Relaxed structures: amorphous Sb19As12Te38Se31

A learned potential made each cell by melting and quenching, and DFT then relaxed it at 0 K.

A cell of the glass, with its volume free (As12Sb18Se30Te37), relaxed in r2SCAN+rVV10:
97
Lattice="14.7344 0 0 0 14.7344 0 0 0 14.7344" pbc="T T T"
Sb 1.88 1.757 0.125
Sb 6.799 10.379 0.339
Te 9.416 5.476 0.616
Se 11.332 0.856 0.688
Se 5.923 7.984 0.761
As 2.784 9.436 1.118
Se 2.236 4.221 1.231
Se 8.334 13.585 1.324
Te 4.656 0.923 1.626
Sb 8.995 1.271 1.701
Te 9.251 9.838 1.781
Se 0.282 0.751 1.935
Te 13.302 6.272 2.032
Te 1.03 11.223 1.997
Se 12.135 12.212 2.131
Sb 8.017 7.307 2.3
Se 5.366 11.421 2.339
As 13.344 10.161 2.532
Se 6.739 4.442 2.687
Te 2.982 7.461 2.853
Te 12.825 3.775 3.041
Sb 6.394 13.673 3.135
Sb 4.421 2.971 3.606
Sb 2.125 14.483 3.555
Te 0.42 7.358 3.824
Te 10.318 4.218 4.228
Te 10.645 7.882 4.296
Te 12.356 0.213 4.6
Se 6.043 7.107 4.585
Te 9.605 1.076 4.713
Se 2.261 1.926 4.99
Se 13.15 10.407 4.961
Te 8.874 13.115 5.197
Se 6.165 1.876 5.292
Sb 7.115 4.647 5.259
Te 7.169 10.27 5.306
Sb 0.886 11.078 5.375
Se 0.383 13.643 5.382
Te 4.28 12.928 5.641
Te 13.415 2.156 6.227
Te 4.438 5.14 6.236
Te 9.716 9.612 6.253
Sb 11.273 5.664 6.602
Te 5.538 8.502 6.709
Sb 4.065 1.15 7.109
Se 14.183 7.456 7.117
Te 6.585 12.839 7.251
Sb 1.238 5.58 7.578
Te 8.79 6.611 7.625
Se 0.616 11.242 8.015
Se 3.983 3.565 8.259
Sb 12.59 11.993 8.286
Te 13.276 0.617 8.542
Te 10.416 0.926 8.598
Te 6.406 0.391 8.934
Se 5.067 10.95 8.927
Te 11.082 3.921 8.991
As 8.506 4.384 9.115
Se 11.921 9.581 9.072
Se 14.628 4.062 9.19
Sb 14.457 8.914 9.229
Te 9.823 12.882 9.171
Te 1.834 1.112 9.292
Se 2.421 6.87 9.504
As 7.292 10.322 9.668
Te 2.19 13.335 10.364
Se 6.548 8.256 10.609
Se 13.314 12.762 10.716
As 8.859 7.619 10.899
Sb 5.26 12.904 11.129
Sb 1.142 5.287 11.235
Se 5.952 5.302 11.376
As 11.105 13.643 11.418
As 5.646 2.919 11.545
As 8.378 5.238 11.464
Se 7.575 11.682 11.639
Te 13.746 7.188 11.793
Te 9.062 1.441 11.961
Te 12.928 1.761 12.14
Te 11.468 5.675 12.261
Se 3.461 3.236 12.473
Te 3.93 10.726 12.611
Te 0.779 10.129 12.83
Te 1.294 13.827 12.947
Se 3.008 7.082 13.098
Se 9.037 8.626 13.088
Se 10.368 12.277 13.236
Se 5.123 14.218 13.473
As 10.881 2.442 13.626
Te 7.07 2.323 13.725
Te 14.46 3.388 13.795
Se 13.08 9.909 13.873
As 10.786 7.386 14.182
As 3.395 12.75 14.227
Sb 12.746 12.452 14.323
Sb 4.137 4.982 14.363
As 1.258 8.084 14.442

A cell of the glass, with its volume free (As12Sb20Se32Te39), relaxed in r2SCAN+rVV10:
103
Lattice="14.9571 0 0 0 14.9571 0 0 0 14.9571" pbc="T T T"
Se 13.323 14.836 0.142
Te 1.956 13.631 0.192
Se 7.242 7.077 0.666
Sb 10.459 3.183 0.792
Se 13.035 3.384 0.824
Te 2.388 4.752 0.806
As 4.92 7.606 0.761
Se 9.417 14.404 0.779
Te 1.817 1.399 0.854
Sb 7.153 4.535 1.04
As 11.499 7.082 1.035
Sb 13.681 10.232 1.042
Te 5.665 10.116 1.182
Te 5.009 13.892 1.27
As 0.583 6.596 1.586
Te 4.583 1.585 2.049
Se 0.967 11.036 2.275
Se 11.919 11.948 2.259
Se 10.147 8.543 2.396
Se 7.285 1.362 2.769
Se 2.226 7.534 3.032
As 13.76 13.368 2.998
Se 13.65 8.482 3.256
Te 5.608 4.811 3.383
Te 10.233 3.945 3.557
Se 7.569 12.406 3.575
Se 12.44 0.357 3.667
As 5.361 13.359 3.807
Se 13.914 4.476 3.938
As 3.888 11.343 3.881
As 0.816 9.285 3.989
Te 5.764 9.495 3.982
Sb 0.298 2.183 4.304
Sb 9.279 7.07 4.363
Te 1.904 14.096 4.43
Sb 8.807 14.555 4.473
Sb 7.601 3.204 4.584
Sb 11.883 10.581 4.896
Se 2.544 3.282 5.097
Se 13.995 12.214 5.197
Sb 3.697 0.988 5.52
Se 11.587 6.887 5.675
Se 8.85 9.144 5.941
Te 10.315 12.641 6.196
Sb 12.553 14.67 6.199
Sb 13.222 4.445 6.436
Te 3.415 11.787 6.453
Te 10.441 1.765 6.613
Te 4.606 7.472 6.588
Se 14.465 1.946 6.763
Te 7.09 14.422 6.819
Te 0.352 6.29 6.921
Se 8.211 5.629 7.097
Te 5.493 10.009 7.188
Te 12.788 9.633 7.63
Sb 10.066 7.592 7.724
Te 6.387 1.99 7.782
Te 2.696 0.313 8.217
Se 1.838 9.387 8.709
Te 9.805 0.166 8.842
As 2.113 2.8 8.786
Sb 9.064 3.851 8.787
Te 11.664 11.675 9.094
Te 4.258 6.431 9.158
Se 11.365 5.2 9.266
Te 13.756 13.597 9.276
Te 14.687 6.206 9.668
As 6.805 6.935 9.789
Se 5.785 12.908 9.849
Te 8.685 10.153 9.932
Sb 5.293 0.584 10.21
Sb 1.428 11.395 10.335
Te 12.072 0.653 10.37
Se 0.34 2.386 10.395
Te 3.954 3.452 10.606
As 1.253 8.112 10.672
Se 7.544 4.866 10.803
Sb 8.069 12.895 11.08
Te 11.107 9.603 11.247
Se 14.595 9.89 11.46
Se 7.65 1.112 11.569
Sb 10.568 5.718 11.736
Te 1.041 0.41 11.86
Te 6.527 8.428 11.938
Se 3.362 10.667 11.998
Se 10.701 3.158 12.345
Te 13.27 6.087 12.76
Te 11.045 12.734 12.859
Se 4.652 0.061 13.145
Sb 2.891 2.192 13.109
Sb 13.325 3.306 13.149
Te 4.326 7.208 13.161
Se 7.108 12.052 13.341
Se 1.357 4.516 13.422
As 6.624 1.299 13.742
Te 5.581 3.812 13.679
As 11.071 0.101 14.136
Te 11.173 8.998 14.148
Te 14.379 12.679 14.067
Te 0.594 8.147 14.304
Te 2.29 10.496 14.289
Se 9.966 5.612 14.84
Sb 9.209 11.888 14.901

A cell of the glass, with its volume free (As12Sb18Se30Te37), relaxed in r2SCAN+rVV10:
97
Lattice="14.7293 0 0 0 14.7293 0 0 0 14.7293" pbc="T T T"
Se 6.272 1.453 0.102
Te 9.982 11.018 0.141
Te 13.09 1.325 0.214
Sb 11.409 4.606 0.334
Sb 3.152 4.675 0.292
Te 6.622 5.736 0.374
Se 10.407 6.965 0.537
Se 2.467 7.696 0.478
As 12.123 12.456 0.709
Sb 14.648 7.361 0.889
Te 6.455 8.487 0.919
Sb 1.822 10.828 0.946
Se 0.612 4.324 0.998
Te 9.175 2.988 1.087
Se 1.293 13.421 1.143
As 11 14.711 1.072
Se 14.134 9.948 1.31
Sb 7.475 13.509 1.282
Se 4.935 13.232 1.879
As 9.605 9.85 2.46
Sb 8.464 5.666 2.558
Te 4.135 0.813 2.773
Se 14.238 1.178 3
Te 3.862 4.368 3.044
Te 12.469 4.467 3.016
Te 7.358 11.158 3.028
Sb 3.264 7.778 3.158
As 0.399 13.68 3.333
Se 11.096 11.457 3.528
Te 11.692 0.557 3.586
Sb 1.021 4.47 3.576
Te 2.736 10.569 3.602
Te 6.702 7.74 3.72
Se 0.792 7.074 3.868
Te 11.247 6.621 4.121
Te 8.662 0.162 4.365
Te 7.545 3.969 4.786
Te 12.954 10.212 4.785
Te 2.444 14.676 4.762
Te 5.376 12.548 5.813
Sb 8.235 12.398 5.942
Se 3.778 8.094 6.021
Se 11.264 3.122 6.303
Sb 11.789 13.153 6.283
Te 5.272 1.609 6.415
Te 6.874 6.097 6.376
As 10.577 5.405 6.462
As 1.54 8.934 6.671
Te 14.519 13.517 6.805
Sb 9.062 1.508 6.869
Te 4.213 5.596 7.143
Se 12.756 6.249 7.091
Se 11.763 10.525 7.061
Se 8.015 9.567 7.336
Se 0.181 2.489 7.412
Sb 5.269 10.128 7.908
As 5.396 14.154 7.949
Te 2.358 11.127 8.036
Se 10.937 0.056 8.12
Se 7.786 13.921 8.23
Se 5.206 3.214 8.414
Se 0.97 7.571 8.498
Sb 14.28 0.571 9.032
As 0.407 4.252 9.048
Te 7.872 3.628 9.172
Te 11.236 3.436 9.36
As 12.949 5.462 9.363
Se 10.205 7.447 9.619
Sb 12.365 9.376 9.817
Sb 8.529 9.499 9.855
Se 4.398 8.377 10.001
Se 10.52 11.205 10.036
Se 6.14 11.607 9.984
Te 2.067 14.292 10.043
Se 14.244 11.438 10.296
Te 7.162 5.996 10.428
Sb 1.914 9.513 10.389
Se 0.082 2.997 11.078
Te 5.773 1.072 11.213
Sb 2.743 2.819 11.179
Se 2.785 5.453 11.443
As 5.246 10.029 11.652
Se 11.054 3.638 11.998
Se 3.249 11.153 12.206
Te 11.888 1.214 12.314
Te 5.218 5.467 12.369
Te 10.013 7.105 12.352
Te 0.957 14.149 12.536
Te 14.521 7.224 12.634
As 14.454 11.753 12.644
Te 12.259 8.785 12.733
Te 9.298 14.438 12.7
Sb 7.912 2.218 12.929
Se 12.237 12.68 12.991
Te 6.885 12.673 13.363
As 4.904 14.705 13.422
Te 2.627 1.988 13.879

A cell of the glass, with its volume free (As12Sb20Se32Te39), relaxed in r2SCAN+rVV10:
103
Lattice="15.0199 0 0 0 15.0199 0 0 0 15.0199" pbc="T T T"
Se 0.335 7.833 0.099
As 14.62 4.739 0.468
Se 2.421 11.591 0.455
Sb 14.032 0.639 0.619
Sb 5.891 8.37 0.617
Sb 9.006 1.038 0.727
Sb 10.119 7.332 0.689
As 13.158 8.602 0.658
Te 4.725 1.357 1.043
Se 3.658 7.276 1.087
Se 13.317 2.98 1.53
Sb 5.377 12.709 1.611
Te 8.741 5.08 1.774
Te 1.602 15.012 1.78
Se 12.305 6.69 1.969
Te 4.82 4.92 2.253
Te 8.135 13.056 2.331
Se 9.489 9.133 2.436
Se 0.935 5.306 2.475
Sb 2.563 10.05 2.516
Te 13.936 10.31 2.533
Se 5.296 10.247 2.619
Te 12.456 14.255 2.602
Te 6.324 2.454 3.012
Te 10.697 1.293 3.069
Te 6.791 6.693 3.191
Se 2.158 1.892 3.49
As 0.302 3.436 3.821
Se 4.269 13.673 3.766
Te 0.336 13.379 3.996
Sb 14.134 8.18 4.373
As 2.619 12.014 4.454
Sb 10.097 7.776 4.617
Te 8.288 14.269 4.882
Se 11.089 4.437 5.327
Te 11.096 12.779 5.437
Se 8.357 9.541 5.494
Te 8.385 4.563 5.704
Se 12.075 9.167 5.697
Se 0.955 9.387 5.784
Te 1.883 4.062 5.855
Sb 2.794 7.453 5.852
Se 4.566 9.28 6.261
Te 13.833 12.195 6.291
Se 5.407 5.231 6.429
Te 11.438 0.389 6.55
Te 6.819 12.537 6.48
Te 2.728 0.429 6.938
As 0.608 2.022 6.922
Te 12.296 3.394 7.292
Sb 6.44 7.885 7.433
Se 14.331 6.584 7.644
Sb 8.985 10.936 7.628
Te 3.438 12.186 7.953
Se 6.379 2.056 8.096
Sb 8.666 3.242 8.202
Te 13.326 14.26 8.33
As 5.313 4.683 8.748
Sb 2.326 6.81 8.693
Sb 13.308 8.811 8.691
As 1.858 14.015 8.948
Te 10.491 8.294 8.975
Se 6.987 9.972 9.042
Te 8.939 14.13 9.327
Te 0.733 2.731 9.425
Sb 5.782 14.257 9.439
Se 7.577 5.213 9.547
Se 4.849 7.145 9.541
Se 1.503 9.11 9.505
Te 11.696 4.913 9.766
Sb 14.532 5.268 9.944
Te 12.14 1.357 10.199
Sb 3.76 10.509 10.236
Se 3.304 0.223 10.564
Se 9.742 12.254 10.864
Te 9.246 1.399 11.019
Te 6.296 1.604 11.14
Se 5.75 12.484 11.333
Te 14.038 8.216 11.441
Se 1.89 11.884 11.459
As 10.298 8.741 11.612
As 14.836 14.808 11.661
Te 13.152 12.699 11.894
Se 8.222 7.75 12.33
As 7.118 9.925 12.344
Te 4.382 4.13 12.441
Te 11.83 6.753 12.42
As 13.12 1.276 12.649
Se 14.28 3.464 12.594
Te 8.732 4.286 12.632
Sb 3.5 13.593 12.677
Sb 8.544 13.411 12.964
Se 2.273 5.375 13.185
Se 5.008 9.249 13.248
Se 1.197 14.77 13.576
Sb 1.178 9.989 13.735
Te 6.19 0.406 13.862
As 1.197 3.416 14.103
Te 13.914 11.659 14.28
Se 10.51 14.39 14.414
Te 6.438 4.68 14.464
Te 8.343 11.029 14.494
Te 10.451 3.425 14.662

A cell of the glass, with its volume free (As12Sb18Se30Te37), relaxed in r2SCAN+rVV10:
97
Lattice="14.6088 0 0 0 14.6088 0 0 0 14.6088" pbc="T T T"
Sb 6.921 13.349 0.111
Sb 8.141 7.866 0.152
Se 12.022 10.923 0.17
Te 2.477 6.634 0.383
Se 11.61 2.462 0.569
Te 10.998 7.32 0.665
Se 2.037 13.34 0.847
As 14.485 6.585 0.975
Se 5.11 11.716 1.173
Sb 9.599 3.993 1.348
As 0.495 0.497 1.426
Se 5.835 0.733 1.544
Se 13.188 13.626 1.649
Te 6.627 5.967 1.773
Se 2.973 2.896 1.996
Te 14.207 4.206 2.108
Se 8.491 12.775 2.186
Sb 11.032 0.522 2.252
Sb 0.291 10.238 2.378
Te 5.106 8.162 2.641
As 6.976 11.036 2.865
Sb 3.566 13.278 3.043
Se 8.633 2.209 3.055
Se 0.513 7.749 3.087
Te 9.522 9.415 3.38
Te 5.036 3.28 3.591
Te 10.883 5.173 3.726
Te 2.742 10.588 3.858
Se 13.113 10.918 4.211
Se 12.09 1.524 4.399
Sb 3.287 5.485 4.528
Sb 8.361 6.828 4.491
Se 1.174 14.244 4.486
Te 0.67 4.314 4.664
As 10.109 2.904 4.894
As 12.289 8.739 4.86
Se 4.83 1.312 5.205
Te 6.093 12.186 5.192
As 7.825 14.183 5.249
Te 5.841 8.347 5.346
Se 7.208 4.345 5.564
Te 10.142 12.883 5.557
As 9.038 10.504 5.778
Sb 2.25 1.457 6.144
Sb 1.194 12.185 6.321
Te 14.344 7.787 6.351
Se 9.573 7.314 6.913
As 10.907 9.313 6.896
Se 3.504 4.76 6.995
Se 14.121 1.803 7.398
Te 12.235 5.317 7.441
Sb 5.998 5.523 7.488
Te 13.232 12.787 7.533
Se 7.51 0.298 7.553
Te 2.914 13.849 7.865
Te 3.156 8.118 7.972
Te 10.532 3.265 8.378
Te 14.483 4.095 8.518
Te 5.731 9.587 8.463
As 6.478 13.03 8.629
Te 13.894 9.011 8.789
Se 8.1 11.226 8.786
Te 11.015 14.454 8.96
Te 1.768 10.261 9.098
Se 3.797 1.784 9.322
Se 6.3 3.624 9.354
Sb 0.147 14.53 9.357
Te 8.618 4.578 9.964
Se 6.906 8.022 10.209
Te 2.74 6.365 10.327
Se 12.635 0.653 10.766
Te 1.806 2.125 10.761
Te 6.743 14.416 10.911
Se 11.339 6.888 10.951
Te 12.057 11.24 10.982
Sb 9.448 12.579 11.11
Sb 13.918 6.63 11.293
Se 0.935 12.795 11.449
Te 9.564 2.206 11.654
Sb 5.138 6.862 11.791
As 6.209 10.557 11.783
Te 4.853 12.851 12.242
As 1.944 0.033 12.56
Se 8.132 6.419 12.698
Se 14.137 8.781 12.822
As 11.776 9.364 12.931
Te 2.505 4.743 12.967
Sb 10.926 5.425 13.086
Se 13.518 4.827 13.214
Te 5.438 3.732 13.263
Te 4.495 9.222 13.254
Te 8.393 10.804 13.289
Sb 12.864 12.961 13.29
Te 10.251 14.299 13.326
Se 0.162 1.247 13.718
Te 7.833 2.179 13.848
Sb 4.01 1.66 14.575

A cell of the glass, with its volume free (As12Sb20Se32Te39), relaxed in r2SCAN+rVV10:
103
Lattice="14.9917 0 0 0 14.9917 0 0 0 14.9917" pbc="T T T"
Se 12.753 3.537 0.32
As 0.143 4.095 0.365
Se 5.872 7.994 0.538
Te 11.991 10.203 0.514
Sb 1.917 11.058 0.481
Se 10.117 13.785 0.509
Te 4.838 3.337 0.746
Sb 14.84 7.744 0.734
Te 2.484 8.446 1.502
Sb 13.219 12.697 1.54
Se 8.088 5.492 1.737
Te 6.6 14.808 1.844
Se 8.29 10.776 1.918
Se 3.899 12.238 1.981
Sb 7.258 2.742 2.122
Sb 9.987 8.793 2.072
Se 11.678 5.834 2.298
Se 0.495 5.383 2.383
Se 0.144 11.178 2.44
As 6.466 6.995 2.657
Te 13.914 0.649 2.783
Te 1.644 14.954 2.84
Te 4.345 5.389 2.889
Sb 9.178 13.891 3.011
Te 10.481 1.444 3.147
As 4.406 10.758 3.697
Se 11.931 12.379 3.761
Te 9.68 5.534 4.116
Sb 13.39 5.479 4.196
Se 13.759 8.029 4.464
As 1.203 13.047 4.661
Se 6.961 9.351 5.091
Se 5.234 12.452 5.07
Se 7.444 0.605 5.173
Te 4.331 1.731 5.171
Sb 13.647 13.839 5.237
Te 1.628 2.432 5.268
Te 2.151 9.653 5.457
Sb 4.84 4.481 5.583
Sb 9.57 1.916 5.926
Se 10.291 9.681 5.918
Te 7.521 4.665 6.147
Te 3.726 7.464 6.244
As 8.582 8.004 6.303
Se 13.871 11.205 6.287
As 1.342 6.213 6.374
Te 11.265 5.676 6.61
Sb 12.405 8.332 6.7
Se 10.749 14.674 6.775
Te 1.804 14.429 6.917
Sb 5.972 10.745 7.083
Se 13.131 2.269 7.288
Sb 6.42 14.859 7.539
Te 8.07 12.535 7.738
Te 1.918 3.997 7.806
Se 0.308 7.408 8.135
Te 1.944 9.904 8.323
As 14.738 11.699 8.43
Te 3.303 12.508 8.371
As 11.829 0.743 8.625
Te 7.715 8.649 8.745
Te 8.06 1.683 8.902
Te 14.292 3.788 9.144
Se 13.358 13.93 9.101
Te 6.304 5.882 9.17
Sb 10.669 8 9.827
Se 13.455 10.271 9.908
Sb 11.369 11.844 9.922
Te 5.571 3.201 10.008
Se 2.493 1.11 10.154
Te 1.636 5.845 10.231
Se 5.658 14.456 10.656
As 0.206 1.006 10.791
Se 9.465 6.094 11.147
As 5.053 7.371 11.108
Sb 7.343 12.484 11.077
Te 11.815 3.264 11.177
Se 12.857 7.146 11.163
Te 9.369 14.586 11.172
Se 10.118 9.974 11.403
Sb 3.211 13.616 11.373
Te 3.289 4.024 11.735
Te 2.035 9.112 11.906
Te 0.087 13.425 11.901
As 11.503 5.658 12.406
Se 6.763 8.532 12.356
Te 7.583 3.42 12.525
Te 3.965 10.982 12.517
Te 11.434 13.114 12.459
Se 0.456 2.289 12.83
Se 4.495 5.939 12.958
Te 5.47 1.728 13.355
Sb 12.962 1.797 13.388
Te 14.78 9.762 13.484
Se 6.779 12.453 13.736
Se 0.238 5.984 13.854
As 7.488 6.936 14.084
Te 3.525 14.522 14.216
Sb 7.802 14.923 14.262
Se 9.61 8.111 14.505
Sb 9.383 11.311 14.544
Te 0.77 14.081 14.495
Te 9.092 2.734 14.876
